Relaxed structures from a DFT study of an N dangling bond (backed by two Si) near the interface of nitrided SiO2 on Si(001)

They can include metastable forms and reference structures, such as a clean host or a free molecule. Learned potentials proposed many of the starting structures, and made any amorphous part.

A reaction's end (H5N9O79Si169, charge -1, net moment 1 μB), relaxed in HSE06:
262
Lattice="12.1738 0 0 0 12.1738 0 0.1774 0.0424 29.7856" pbc="T T T"
O 0.74 5.745 0.163
O 4.876 9.833 0.178
O 7.218 2.587 0.322
Si 10.702 11.728 0.349
Si 1.615 0.292 0.383
Si 8.764 3.044 0.58
O 1.29 3.381 0.649
Si 4.023 5.371 0.581
Si 10.769 7.873 0.619
Si 6.368 10.358 0.629
Si 5.785 1.912 0.685
Si 3.429 9.271 0.735
Si 8.499 6.989 0.755
Si 0.069 6.33 1.585
Si 9.793 1.257 1.755
Si 1.411 2.198 1.774
Si 10.943 9.875 1.816
Si 4.859 3.658 1.927
Si 8.614 4.958 1.907
Si 3.755 7.284 1.893
Si 7.35 8.637 1.921
Si 6.105 0.032 2.015
Si 2.423 10.93 1.971
Si 11.644 1.84 3.119
Si 10.56 5.442 3.108
Si 1.837 6.752 3.139
Si 8.028 0.611 3.231
Si 6.742 4.32 3.217
Si 3.08 2.966 3.267
Si 5.556 7.913 3.257
Si 9.17 9.28 3.254
Si 0.596 10.299 3.25
Si 4.24 11.637 3.31
Si 0.037 0.021 4.536
Si 7.381 2.469 4.547
Si 11.054 3.648 4.537
Si 2.435 4.881 4.496
Si 9.855 7.324 4.455
Si 6.149 6.103 4.619
Si 1.25 8.504 4.595
Si 4.896 9.756 4.579
Si 3.701 1.241 4.701
Si 8.578 11.021 4.671
Si 9.207 3.08 5.903
Si 0.665 4.275 5.921
Si 4.271 5.485 5.895
Si 8.026 6.724 5.883
Si 11.6 7.915 5.926
Si 3.085 9.13 5.937
Si 6.722 10.375 5.949
Si 1.836 0.615 5.962
Si 5.575 1.858 5.96
Si 10.43 11.609 5.969
Si 6.141 0.019 7.31
Si 9.805 1.266 7.291
Si 1.263 2.466 7.298
Si 4.918 3.688 7.284
Si 8.599 4.907 7.266
Si 0.047 6.099 7.281
Si 3.693 7.3 7.282
Si 7.369 8.53 7.262
Si 11.017 9.748 7.29
Si 2.471 10.953 7.295
Si 7.983 0.627 8.639
Si 6.753 4.313 8.624
Si 10.408 5.514 8.647
Si 5.534 7.914 8.622
Si 9.181 9.145 8.636
Si 4.301 11.576 8.644
Si 11.619 1.868 8.66
Si 3.095 3.068 8.65
Si 1.871 6.704 8.651
Si 0.666 10.334 8.662
Si 3.685 1.229 9.991
Si 7.368 2.469 9.964
Si 11.03 3.705 10.006
Si 2.507 4.9 10.027
Si 6.149 6.122 10.023
Si 9.787 7.331 10.021
Si 1.259 8.51 10.036
Si 4.899 9.732 9.991
Si 8.577 10.966 9.997
Si 0.06 12.186 9.98
Si 5.53 1.853 11.296
Si 9.192 3.095 11.32
Si 6.731 10.344 11.328
Si 10.421 11.567 11.33
Si 1.871 0.603 11.361
Si 0.681 4.287 11.379
Si 4.326 5.542 11.403
Si 7.971 6.718 11.397
Si 11.599 7.928 11.402
Si 3.083 9.125 11.39
Si 9.839 1.26 12.611
Si 6.082 12.181 12.627
Si 1.312 2.443 12.708
Si 4.987 3.676 12.673
Si 8.587 4.873 12.74
Si 7.341 8.552 12.736
Si 2.422 10.937 12.744
Si 12.215 6.093 12.753
Si 3.709 7.356 12.822
Si 10.999 9.776 12.752
Si 7.962 0.661 13.844
Si 11.647 1.814 14.03
Si 3.191 3.053 14.011
Si 4.271 11.555 14.031
Si 6.771 4.248 14.104
Si 10.415 5.418 14.122
Si 1.825 6.733 14.141
Si 9.162 9.183 14.087
Si 5.568 7.978 14.186
Si 0.611 10.355 14.188
Si 8.534 11.132 15.293
Si 3.758 1.223 15.371
Si 7.411 2.356 15.351
Si 2.522 4.84 15.358
Si 9.785 7.295 15.369
Si 12.19 0.053 15.517
Si 11.044 3.562 15.478
Si 6.163 6.049 15.483
Si 4.961 9.881 15.542
Si 1.181 8.524 15.591
Si 5.759 1.27 16.606
Si 1.867 0.917 16.727
Si 9.369 2.403 16.657
Si 0.88 3.859 16.694
Si 4.169 5.825 16.709
Si 7.925 6.976 16.713
Si 6.626 11.218 16.676
Si 10.118 12.182 16.677
Si 3.19 8.893 16.797
Si 11.373 8.084 16.874
H 10.788 9.453 16.947
O 3.71 7.361 17.024
O 7.233 8.482 17.015
O 1.393 2.401 17.272
H 5.582 1.824 17.975
O 0.718 4.875 17.959
O 2.327 12.153 17.998
O 9.027 3.205 18.096
O 4.232 5.171 18.208
N 9.972 11.352 18.232
N 7.197 10.803 18.341
N 3.015 9.492 18.443
O 0.425 10.468 18.384
Si 7.043 9.102 18.513
Si 1.962 10.8 18.812
Si 8.414 6.685 19.006
O 5.574 8.749 19.048
Si 8.482 11.667 19.078
Si 11.19 7.466 19.223
Si 11.2 10.576 19.193
O 8.2 1.093 19.284
O 8.133 8.274 19.403
Si 8.386 2.694 19.494
Si 0.84 5.223 19.526
O 7.16 5.834 19.547
Si 4.072 8.742 19.607
Si 3.812 5.594 19.718
N 9.953 6.204 19.664
O 0.425 6.789 19.708
O 6.912 3.284 19.877
O 3.72 7.194 19.939
N 10.964 9.016 20.04
O 2.342 4.988 20.066
O 11.886 4.347 20.289
O 1.98 11.047 20.409
O 11.348 11.696 20.379
Si 6.549 4.726 20.536
O 8.768 11.153 20.595
Si 10.368 4.799 20.692
O 4.951 4.922 20.66
N 9.393 3.302 20.787
O 4.034 9.611 20.981
Si 10.093 11.675 21.402
Si 2.913 10.578 21.64
Si 10.731 9.021 21.774
O 7.324 4.979 21.939
O 9.837 0.901 22.066
O 10.491 5.33 22.241
O 9.426 8.199 22.245
Si 9.313 2.397 22.295
O 3.478 11.934 22.308
O 10.48 10.501 22.413
O 12.032 8.484 22.578
O 2.148 9.721 22.762
O 7.855 2.22 23.025
O 5.84 0.51 23.076
O 10.384 3.001 23.327
Si 7.044 5.641 23.384
Si 10.985 4.48 23.532
O 5.446 5.543 23.469
O 7.446 7.201 23.536
Si 4.309 0.308 23.564
O 0.418 4.438 23.627
Si 0.929 9.12 23.612
Si 8.743 8.166 23.722
Si 6.985 1.224 23.979
O 2.895 5.253 24.008
O 3.845 1.754 24.163
O 8.378 9.641 24.314
O 7.78 4.77 24.535
O 7.905 0.062 24.57
Si 4.372 5.434 24.637
O 1.398 7.925 24.591
O 0.354 10.286 24.558
Si 1.574 4.652 24.723
H 9.669 7.536 24.656
O 4.176 11.384 24.745
O 10.353 5.023 24.911
O 10.272 11.436 25.089
O 6.179 1.957 25.219
Si 8.718 10.988 25.165
Si 4.623 2.455 25.434
O 4.662 4.076 25.468
O 4.527 6.783 25.51
O 1.893 3.312 25.556
Si 8.959 4.631 25.645
Si 11.646 10.91 25.744
O 1.106 5.669 25.862
O 5.356 9.386 25.915
Si 0.882 7.237 25.962
O 11.486 7.422 26.241
Si 4.36 10.654 26.158
O 9.043 3.142 26.27
Si 5.255 7.858 26.481
O 0.327 12.043 26.501
O 2.981 10.008 26.724
O 8.356 10.772 26.721
O 8.689 5.647 26.846
O 6.725 7.357 26.837
N 3.778 2.057 26.904
O 11.248 9.858 26.893
Si 2.29 2.938 27.084
O 1.677 7.808 27.229
O 9.204 8.182 27.251
Si 10.8 8.388 27.333
O 4.84 11.759 27.256
O 10.798 1.505 27.482
Si 8.139 7 27.506
Si 9.391 2.27 27.602
O 1.152 2.011 27.709
Si 2.858 8.746 27.742
Si 12.235 0.845 27.771
H 7.269 1.35 27.831
O 4.272 7.943 27.764
N 8.233 1.049 27.867
Si 4.208 0.859 28.061
O 2.329 4.235 28.073
Si 8.447 11.552 28.14
O 11.322 8.086 28.812
O 9.532 3.309 28.852
O 9.872 11.341 28.902
O 2.944 0.437 28.981
O 5.345 1.488 29.021
O 7.956 6.779 29.077
O 7.311 10.852 29.051
H 5.098 5.615 29.199
O 2.57 9.189 29.25
N 0.212 0.12 29.353
Si 2.084 4.683 29.634

A reaction's end (H5N9O79Si169, charge -1, net moment 1 μB), relaxed in HSE06:
262
Lattice="12.1738 0 0 0 12.1738 0 0.1774 0.0424 29.7856" pbc="T T T"
O 0.77 5.768 0.161
O 4.868 9.803 0.207
Si 1.594 0.285 0.344
O 7.141 2.973 0.263
Si 10.672 11.716 0.314
Si 8.759 3.117 0.493
H 7.048 0.713 0.622
Si 5.906 1.966 0.571
Si 4.045 5.339 0.607
Si 10.77 7.897 0.621
Si 6.375 10.328 0.6
O 1.277 3.411 0.677
Si 3.415 9.258 0.742
Si 8.508 6.993 0.764
Si 0.088 6.352 1.57
Si 9.734 1.272 1.684
Si 1.402 2.19 1.754
Si 10.943 9.895 1.829
Si 4.891 3.604 1.935
Si 8.651 4.968 1.915
Si 3.76 7.269 1.9
Si 7.349 8.631 1.929
Si 6.158 0.043 1.964
Si 2.406 10.935 1.959
Si 11.605 1.838 3.072
Si 10.582 5.458 3.114
Si 1.843 6.753 3.145
Si 8.036 0.628 3.229
Si 6.761 4.319 3.211
Si 3.083 2.947 3.253
Si 5.56 7.905 3.262
Si 9.168 9.287 3.256
Si 0.596 10.301 3.258
Si 4.23 11.64 3.288
Si 12.197 0.034 4.52
Si 11.064 3.643 4.52
Si 2.437 4.868 4.487
Si 9.864 7.336 4.459
Si 7.385 2.475 4.552
Si 6.155 6.094 4.613
Si 1.256 8.508 4.599
Si 4.897 9.759 4.565
Si 3.7 1.231 4.694
Si 8.574 11.031 4.666
Si 1.829 0.617 5.95
Si 9.217 3.081 5.897
Si 0.668 4.267 5.914
Si 4.272 5.479 5.885
Si 8.032 6.723 5.875
Si 11.606 7.921 5.931
Si 3.094 9.131 5.933
Si 6.718 10.379 5.94
Si 5.574 1.856 5.952
Si 10.429 11.613 5.961
Si 6.14 0.021 7.309
Si 9.809 1.268 7.289
Si 1.264 2.463 7.296
Si 4.916 3.684 7.28
Si 8.606 4.908 7.266
Si 0.05 6.095 7.277
Si 3.694 7.295 7.278
Si 7.373 8.534 7.255
Si 11.021 9.756 7.291
Si 2.47 10.955 7.284
Si 7.986 0.627 8.635
Si 3.094 3.066 8.649
Si 6.754 4.31 8.62
Si 10.413 5.513 8.649
Si 1.872 6.701 8.649
Si 5.538 7.91 8.616
Si 9.182 9.15 8.634
Si 4.298 11.578 8.638
Si 11.622 1.866 8.659
Si 0.672 10.336 8.659
Si 3.686 1.228 9.989
Si 7.369 2.467 9.959
Si 11.033 3.703 10.005
Si 2.507 4.898 10.025
Si 6.152 6.119 10.018
Si 9.789 7.334 10.015
Si 1.262 8.509 10.032
Si 4.901 9.732 9.981
Si 8.578 10.969 9.994
Si 0.065 12.184 9.979
Si 5.532 1.852 11.293
Si 9.194 3.094 11.317
Si 6.731 10.344 11.323
Si 10.426 11.566 11.328
Si 1.874 0.602 11.362
Si 0.683 4.285 11.38
Si 4.328 5.54 11.401
Si 7.974 6.719 11.393
Si 11.601 7.929 11.4
Si 3.087 9.123 11.386
Si 9.841 1.258 12.609
Si 6.084 12.181 12.626
Si 1.314 2.441 12.708
Si 4.989 3.674 12.674
Si 8.589 4.872 12.74
Si 7.341 8.553 12.736
Si 2.426 10.936 12.741
Si 12.217 6.093 12.751
Si 3.712 7.356 12.822
Si 11 9.775 12.752
Si 7.964 0.658 13.839
Si 11.649 1.812 14.029
Si 3.191 3.052 14.011
Si 4.273 11.553 14.029
Si 6.774 4.25 14.105
Si 10.417 5.418 14.122
Si 1.827 6.734 14.139
Si 9.162 9.18 14.087
Si 5.57 7.978 14.188
Si 0.614 10.352 14.184
Si 7.414 2.354 15.345
Si 8.536 11.131 15.29
Si 3.758 1.221 15.371
Si 2.523 4.84 15.356
Si 9.788 7.292 15.372
Si 12.19 0.05 15.514
Si 11.044 3.561 15.477
Si 6.169 6.05 15.488
Si 4.964 9.88 15.542
Si 1.18 8.524 15.592
Si 5.762 1.271 16.602
Si 1.865 0.911 16.729
Si 9.367 2.404 16.66
Si 0.88 3.86 16.696
Si 4.171 5.823 16.71
Si 7.931 6.976 16.725
Si 6.63 11.217 16.675
Si 10.119 12.177 16.679
Si 3.189 8.894 16.799
Si 11.374 8.084 16.879
H 10.793 9.456 16.923
O 3.71 7.361 17.004
O 7.244 8.486 17.012
O 1.393 2.398 17.262
H 5.589 1.831 17.968
O 0.721 4.875 17.956
O 2.322 12.145 17.996
O 9.024 3.209 18.09
O 4.229 5.171 18.206
N 9.97 11.347 18.227
N 7.197 10.806 18.336
N 3.013 9.489 18.441
O 0.42 10.463 18.384
Si 7.043 9.106 18.513
Si 1.956 10.794 18.819
Si 8.413 6.689 19.023
O 5.569 8.752 19.029
Si 8.482 11.674 19.079
Si 11.186 7.471 19.236
Si 11.198 10.574 19.2
O 8.202 1.1 19.267
O 8.13 8.281 19.405
Si 8.386 2.703 19.496
Si 0.839 5.226 19.528
O 7.156 5.837 19.55
Si 4.074 8.744 19.609
Si 3.814 5.593 19.721
N 9.953 6.211 19.672
O 0.428 6.794 19.698
O 6.912 3.291 19.874
O 3.723 7.195 19.931
N 10.958 9.018 20.046
O 2.342 4.99 20.061
O 11.884 4.353 20.285
O 1.978 11.037 20.412
O 11.345 11.7 20.374
Si 6.551 4.729 20.55
O 8.768 11.157 20.59
Si 10.369 4.802 20.708
O 4.951 4.921 20.659
N 9.392 3.311 20.782
O 4.039 9.616 20.976
Si 10.092 11.681 21.405
Si 2.91 10.569 21.651
Si 10.72 9.023 21.789
O 7.323 4.991 21.947
O 9.839 0.913 22.044
Si 9.305 2.402 22.297
O 10.495 5.33 22.25
O 9.41 8.21 22.254
O 3.465 11.924 22.318
O 10.479 10.508 22.411
O 12.025 8.486 22.581
O 2.15 9.688 22.753
O 7.84 2.222 22.994
O 5.83 0.505 23.064
O 10.381 2.999 23.32
Si 7.042 5.641 23.406
O 5.441 5.545 23.473
Si 4.307 0.301 23.574
O 0.409 4.437 23.641
Si 10.975 4.477 23.554
O 7.445 7.203 23.553
Si 0.922 9.122 23.621
Si 8.738 8.175 23.745
Si 6.981 1.221 23.965
O 2.888 5.246 24.012
O 3.837 1.742 24.172
O 8.383 9.646 24.339
O 7.918 0.062 24.521
O 7.772 4.761 24.544
O 0.361 10.313 24.538
Si 4.366 5.426 24.643
O 1.369 7.928 24.608
Si 1.569 4.646 24.736
H 9.679 7.534 24.656
O 4.181 11.367 24.746
O 10.333 5.007 24.925
O 10.275 11.445 25.074
O 6.179 1.962 25.189
Si 8.716 11.01 25.186
Si 4.632 2.446 25.437
O 4.654 4.068 25.469
O 4.52 6.772 25.52
O 1.886 3.307 25.57
Si 8.942 4.591 25.672
Si 11.646 10.927 25.732
O 1.108 5.667 25.872
O 5.35 9.367 25.921
Si 0.864 7.231 25.98
Si 4.362 10.641 26.164
O 9.009 3.109 26.274
O 11.47 7.398 26.271
Si 5.248 7.844 26.495
O 0.332 12.047 26.499
O 2.978 9.995 26.726
O 8.348 10.829 26.73
N 3.785 2.046 26.902
O 8.68 5.64 26.851
O 6.712 7.339 26.864
O 11.257 9.849 26.859
Si 2.301 2.926 27.092
O 1.664 7.803 27.243
O 9.19 8.184 27.25
Si 10.782 8.401 27.332
O 4.836 11.74 27.262
O 10.828 1.576 27.431
Si 8.138 6.99 27.512
Si 9.332 2.213 27.631
O 1.185 1.995 27.741
Si 2.85 8.738 27.746
Si 12.216 0.871 27.751
O 4.26 7.931 27.776
Si 4.209 0.844 28.056
N 8.234 1.077 28.053
O 2.346 4.228 28.084
Si 8.419 11.632 28.166
O 9.596 3.356 28.815
O 11.308 8.122 28.82
O 9.854 11.222 28.93
O 2.937 0.39 28.964
O 7.313 10.765 29.03
O 5.277 1.495 29.061
O 7.974 6.778 29.091
H 5.122 5.608 29.233
N 0.187 0.122 29.34
O 2.56 9.175 29.259
Si 2.1 4.684 29.636
